Relaxed structures: H3OBr

Sheets with different numbers of (0001) layers were taken from layered H3OBr, stacked as in the bulk. Indices refer to the conventional cell of the ordered crystal (R3m). Each sheet stands free in vacuum, and its atoms and in-plane lattice relaxed.

H3OBr (R3m), relaxed in HSE06+D3 (VASP):
{"group": "R3m", "cell": {"a": 5.045, "c": 9.297}, "sites": [["Br", "3a", 0, 0, 0.5552], ["H", "9b", 0.2194, 0.1097, 0.9649], ["O", "3a", 0, 0, 0.999]]}

H3OBr (R3m), relaxed in r2SCAN+D3(BJ) (our DFT code):
{"group": "R3m", "cell": {"a": 5.032, "c": 8.853}, "sites": [["Br", "3a", 0, 0, 0.5492], ["H", "9b", 0.2191, 0.1096, 0.9654], ["O", "3a", 0, 0, 0.0036]]}

H3OBr (R3m), relaxed in r2SCAN+rVV10 (VASP) (doubtful: it relaxed to a cell whose proportions differ from the given one's by over 8%):
{"group": "R3m", "cell": {"a": 5.053, "c": 8.399}, "sites": [["Br", "3a", 0, 0, 0.5486], ["H", "9b", 0.2198, 0.1099, 0.9654], ["O", "3a", 0, 0, 0.0042]]}

A sheet of H3OBr (R3m), 1 layer, relaxed in HSE06+D3 (VASP):
5
Lattice="4.9527 0 0 -2.4763 4.2891 0 0 0 14.1117" pbc="T T F"
O 0 0 6.506
H 0 0.956 6.849
H -1.648 3.811 6.849
H 1.648 3.811 6.849
Br 0 2.859 7.61

A sheet of H3OBr (R3m), 1 layer, relaxed in rVV10 (our DFT code):
5
Lattice="4.946 0 0 -2.473 4.2834 0 0 0 14.1117" pbc="T T F"
O 0 0 6.467
H 0 0.962 6.843
H -1.64 3.802 6.843
H 1.64 3.802 6.843
Br 0 2.856 7.667

A sheet of H3OBr (R3m), 1 layer, relaxed in r2SCAN+D3(BJ) (our DFT code):
5
Lattice="4.9165 0 0 -2.4583 4.2578 0 0 0 14.1117" pbc="T T F"
O 0 0 6.48
H 0 0.951 6.847
H -1.635 3.782 6.847
H 1.635 3.782 6.847
Br 0 2.839 7.642

A sheet of H3OBr (R3m), 1 layer, relaxed in r2SCAN+rVV10 (VASP):
5
Lattice="4.8796 0 0 -2.4398 4.2258 0 0 0 14.1117" pbc="T T F"
O 0 0 6.476
H 0 0.955 6.84
H -1.613 3.749 6.84
H 1.613 3.749 6.84
Br 0 2.817 7.666

A sheet of H3OBr (R3m), 2 layers, relaxed in HSE06+D3 (VASP):
10
Lattice="5.0272 0 0 -2.5136 4.3537 0 0 0 17.049" pbc="T T F"
O 0 0 6.379
H 0 0.959 6.709
H -1.683 3.874 6.709
H 1.683 3.874 6.709
Br 0 2.902 7.373
O 2.514 1.451 9.63
H 1.682 0.971 9.957
H 3.345 0.971 9.957
H 2.514 2.412 9.957
Br 0 0 10.63

A sheet of H3OBr (R3m), 2 layers, relaxed in rVV10 (our DFT code):
10
Lattice="5.0483 0 0 -2.5242 4.372 0 0 0 17.049" pbc="T T F"
O 0 0 6.446
H 0 0.965 6.807
H -1.688 3.889 6.807
H 1.688 3.889 6.807
Br 0 2.915 7.519
O 2.524 1.457 9.498
H 1.686 0.973 9.854
H 3.363 0.973 9.854
H 2.524 2.426 9.854
Br 0 0 10.562

A sheet of H3OBr (R3m), 2 layers, relaxed in r2SCAN+D3(BJ) (our DFT code):
10
Lattice="5.0231 0 0 -2.5115 4.3501 0 0 0 17.049" pbc="T T F"
O 0 0 6.472
H 0 0.954 6.823
H -1.685 3.873 6.823
H 1.685 3.873 6.823
Br 0 2.9 7.493
O 2.512 1.45 9.505
H 1.682 0.971 9.849
H 3.341 0.971 9.849
H 2.512 2.408 9.849
Br 0 0 10.524

A sheet of H3OBr (R3m), 2 layers, relaxed in r2SCAN+rVV10 (VASP):
10
Lattice="4.9962 0 0 -2.4981 4.3268 0 0 0 17.049" pbc="T T F"
O 0 0 6.479
H 0 0.959 6.825
H -1.668 3.847 6.825
H 1.668 3.847 6.825
Br 0 2.885 7.519
O 2.498 1.442 9.498
H 1.664 0.961 9.836
H 3.332 0.961 9.836
H 2.498 2.405 9.836
Br 0 0 10.531

A sheet of H3OBr (R3m), 3 layers, relaxed in HSE06+D3 (VASP):
15
Lattice="5.0598 0 0 -2.5299 4.3819 0 0 0 19.9862" pbc="T T F"
O 0 0 6.333
H 0 0.96 6.657
H -1.699 3.902 6.657
H 1.699 3.902 6.657
Br 0 2.921 7.283
O 2.53 1.461 9.49
H 1.698 0.98 9.812
H 3.362 0.98 9.812
H 2.53 2.421 9.812
Br 0 0 10.422
O 0 2.921 12.637
H -0.833 2.44 12.957
H 0.833 2.44 12.957
H 0 3.883 12.957
Br 2.53 1.461 13.599

A sheet of H3OBr (R3m), 3 layers, relaxed in rVV10 (our DFT code):
15
Lattice="5.0878 0 0 -2.5439 4.4062 0 0 0 19.9862" pbc="T T F"
O 0 0 6.493
H 0 0.966 6.849
H -1.707 3.923 6.849
H 1.707 3.923 6.849
Br 0 2.937 7.524
O 2.544 1.469 9.461
H 1.706 0.985 9.815
H 3.382 0.985 9.815
H 2.544 2.436 9.815
Br 0 0 10.461
O 0 2.937 12.41
H -0.84 2.452 12.759
H 0.84 2.452 12.759
H 0 3.908 12.759
Br 2.544 1.469 13.427

A sheet of H3OBr (R3m), 3 layers, relaxed in r2SCAN+D3(BJ) (our DFT code):
15
Lattice="5.0598 0 0 -2.5299 4.3819 0 0 0 19.9862" pbc="T T F"
O 0 0 6.516
H 0 0.955 6.862
H -1.702 3.904 6.862
H 1.702 3.904 6.862
Br 0 2.921 7.495
O 2.53 1.461 9.481
H 1.701 0.982 9.824
H 3.358 0.982 9.824
H 2.53 2.417 9.824
Br 0 0 10.432
O 0 2.921 12.415
H -0.831 2.441 12.753
H 0.831 2.441 12.753
H 0 3.881 12.753
Br 2.53 1.461 13.391

A sheet of H3OBr (R3m), 3 layers, relaxed in r2SCAN+rVV10 (VASP):
15
Lattice="5.0364 0 0 -2.5182 4.3616 0 0 0 19.9862" pbc="T T F"
O 0 0 6.543
H 0 0.96 6.883
H -1.687 3.882 6.883
H 1.687 3.882 6.883
Br 0 2.908 7.538
O 2.518 1.454 9.485
H 1.685 0.973 9.821
H 3.351 0.973 9.821
H 2.518 2.416 9.821
Br 0 0 10.45
O 0 2.908 12.387
H -0.835 2.426 12.718
H 0.835 2.426 12.718
H 0 3.872 12.718
Br 2.518 1.454 13.376
